Relaxed structures: P-62m TaN(10-11) on Pm-3m HoMg(100)

2 cells of TaN(10-11) on 4 of HoMg(100), with [1-210] along [011]; the film is strained by +2.5% and −0.6% in the plane and −0.3% along its normal. The learned potential PET-MAD placed the film on the substrate, for up to three pairs of terminations. DFT then relaxed up to 6 Å on each side of the interface, with the rest of the substrate held and the rest of the film rigid, and the same atoms of each slab alone.

The strained slab of P-62m TaN(10-11) alone (30 N and 30 Ta atoms), relaxed in r2SCAN+rVV10:
60
Lattice="3.7637 3.7637 0 -7.5273 7.5273 0 0 0 25.6" pbc="T T F"
N 1.816 3.512 7.12
N -3.829 5.394 7.12
Ta -3.365 3.56 7.671
Ta -5.247 9.206 7.671
N -1.478 2.489 7.93
N -3.36 8.135 7.93
Ta 0.057 3.805 7.995
Ta -5.588 5.687 7.995
Ta -0.477 0.654 8.295
Ta -2.359 6.299 8.295
N -0.286 5.638 8.888
N -5.931 7.52 8.888
N -2.758 4.371 9.452
N -4.639 10.017 9.452
Ta -2.215 2.335 9.967
Ta -4.097 7.98 9.967
N -0.36 1.3 10.368
Ta 1.091 2.76 10.388
Ta -4.554 4.642 10.388
N -2.242 6.945 10.368
Ta -1.21 5.099 10.758
Ta -6.856 6.981 10.758
N 0.816 4.554 11.329
N -4.83 6.436 11.329
N -1.641 3.252 11.855
N -3.523 8.898 11.855
Ta -1.1 1.219 12.394
Ta -2.982 6.865 12.394
Ta -3.424 3.525 12.797
N -1.131 5.844 12.799
N -6.776 7.726 12.799
Ta -5.306 9.17 12.797
Ta -0.09 3.984 13.202
Ta -5.735 5.866 13.202
N 1.946 3.42 13.742
N -3.699 5.302 13.742
N -0.524 2.136 14.284
N -2.406 7.782 14.284
Ta 0.025 0.107 14.841
Ta -1.857 5.753 14.841
Ta -2.299 2.382 15.24
N -0.009 4.717 15.236
N -5.654 6.599 15.236
Ta -4.181 8.028 15.24
Ta 1.024 2.857 15.624
Ta -4.621 4.739 15.624
N -2.588 4.193 16.143
N -4.47 9.839 16.143
N 0.55 1.012 16.75
N -1.332 6.657 16.75
Ta -0.643 4.564 17.278
Ta -6.289 6.446 17.278
Ta -1.283 1.363 17.633
Ta -3.165 7.009 17.633
N 1.194 3.581 17.734
N -4.452 5.463 17.734
Ta -3.407 3.607 17.906
Ta -5.289 9.252 17.906
N -1.578 3.121 18.503
N -3.46 8.767 18.503

The interface (16 Ho, 16 Mg, 30 N and 30 Ta atoms), relaxed in r2SCAN+rVV10:
92
Lattice="3.7637 3.7637 0 -7.5273 7.5273 0 0 0 40.32" pbc="T T F"
Ho -0.003 3.766 7.092
Ho 3.761 3.766 7.092
Ho -3.767 7.53 7.092
Ho -0.003 7.53 7.092
Mg -1.883 1.885 8.948
Mg 1.881 1.885 8.948
Mg -5.646 5.649 8.948
Mg -1.883 5.649 8.948
Ho -0.005 3.766 10.864
Ho 3.758 3.766 10.864
Ho -3.769 7.529 10.864
Ho -0.005 7.529 10.864
Mg -1.882 1.882 12.784
Mg 1.882 1.882 12.784
Mg -5.646 5.646 12.784
Mg -1.882 5.646 12.784
Ho 0 0 14.665
Ho -3.764 3.764 14.665
Ho 0 3.764 14.665
Ho -3.764 7.527 14.665
Mg -1.947 1.992 16.477
Mg -5.465 9.26 16.56
Mg -2.06 5.796 16.802
Mg -1.761 9.241 16.9
Ho 0.094 3.739 17.91
Ho 0.005 0.042 18.218
Ho -3.826 7.547 19.369
Mg 1.862 5.543 19.899
Ho -0.547 7.828 20.012
Mg 1.504 2.276 20.322
Mg -0.953 4.405 20.716
Mg -2.671 10.071 20.739
N -2.863 8.053 21.547
N -1.1 2.408 21.795
Ta 3.139 4.229 22.306
Ta -2.539 6.103 22.272
Ta 0.814 6.494 22.614
Ta -4.757 8.349 22.595
N -0.649 5.039 22.7
N -6.264 6.942 22.715
Ta 0.387 3.203 23.071
Ta -1.478 8.86 23.05
N 2.456 2.599 23.606
N -3.205 4.503 23.631
N -1.886 6.993 24.128
N -0.018 1.345 24.161
Ta -1.37 4.965 24.676
Ta -3.248 10.603 24.679
N 0.497 3.933 25.093
Ta 1.961 5.386 25.095
N -5.148 5.823 25.089
Ta -3.675 7.272 25.06
Ta 1.529 2.071 25.472
Ta -0.359 7.72 25.475
N -2.093 3.412 26.033
N -3.972 9.049 26.028
N -0.783 5.874 26.567
N -6.43 7.755 26.567
Ta -0.245 3.842 27.105
Ta -2.126 9.488 27.108
N 1.606 2.824 27.507
Ta 3.077 4.268 27.504
N -4.039 4.705 27.507
Ta -2.568 6.149 27.504
Ta 0.765 6.609 27.91
Ta -4.88 8.491 27.91
N -0.962 2.281 28.449
N -2.844 7.926 28.449
N 0.331 4.761 28.992
N -5.315 6.643 28.992
Ta 0.88 2.732 29.549
Ta -1.001 8.378 29.549
N -2.917 3.578 29.944
Ta -1.443 5.007 29.948
N -4.799 9.224 29.944
Ta -3.325 10.652 29.948
Ta 1.88 5.482 30.332
Ta -3.766 7.364 30.332
N 0.149 1.173 30.85
N -1.733 6.818 30.85
N 1.405 3.637 31.457
N -4.24 5.518 31.457
Ta 0.212 7.189 31.986
Ta -5.433 9.071 31.986
Ta -0.428 3.988 32.34
Ta -2.31 9.633 32.34
N -1.715 2.442 32.442
N -3.597 8.087 32.442
Ta 3.094 4.349 32.613
Ta -2.552 6.231 32.613
N -0.723 5.746 33.21
N -6.368 7.628 33.21
